Relaxed surfaces of Ge2TaNb3Te8 (P1)

Miller indices refer to the conventional cell with roughly a = 6.5 Å, b = 7.9 Å, c = 7.5 Å, alpha = 74.7°, beta = 82.5°, gamma = 90.0°. A slab's termination, or an adsorbate's site, needn't be the most stable one. Unless it was free, the lattice is the bulk crystal's, which may come from another functional.

A (001) slab (4 Ge, 6 Nb, 2 Ta and 16 Te atoms), relaxed in r2SCAN+rVV10 with the first 8 atoms held:
28
Lattice="6.479 0 0 -0.014 7.9372 0 0 0 25.8856" pbc="T T F"
Te 4.63 0.927 11.239
Te 1.38 3.05 11.237
Te 5.075 4.868 11.235
Te 1.835 7.031 11.242
Te 2.365 1.073 14.647
Te 2.827 5.035 14.644
Te 5.607 6.867 14.648
Te 6.058 2.89 14.655
Te 4.627 0.921 7.456
Te 1.373 3.05 7.452
Te 5.083 4.88 7.459
Te 1.844 7.024 7.452
Ge 0.003 0.003 9.343
Nb 2.549 1.264 9.346
Ta 5.79 2.705 9.347
Ge 3.234 3.965 9.34
Nb 0.68 5.236 9.348
Nb 3.916 6.673 9.351
Ta 0.296 0.719 16.538
Ge 4.218 1.98 16.548
Nb 1.665 3.249 16.54
Nb 4.903 4.688 16.541
Ge 0.978 5.954 16.543
Nb 3.521 7.216 16.536
Te 2.357 1.06 18.433
Te 6.067 2.891 18.43
Te 2.83 5.041 18.435
Te 5.599 6.875 18.43
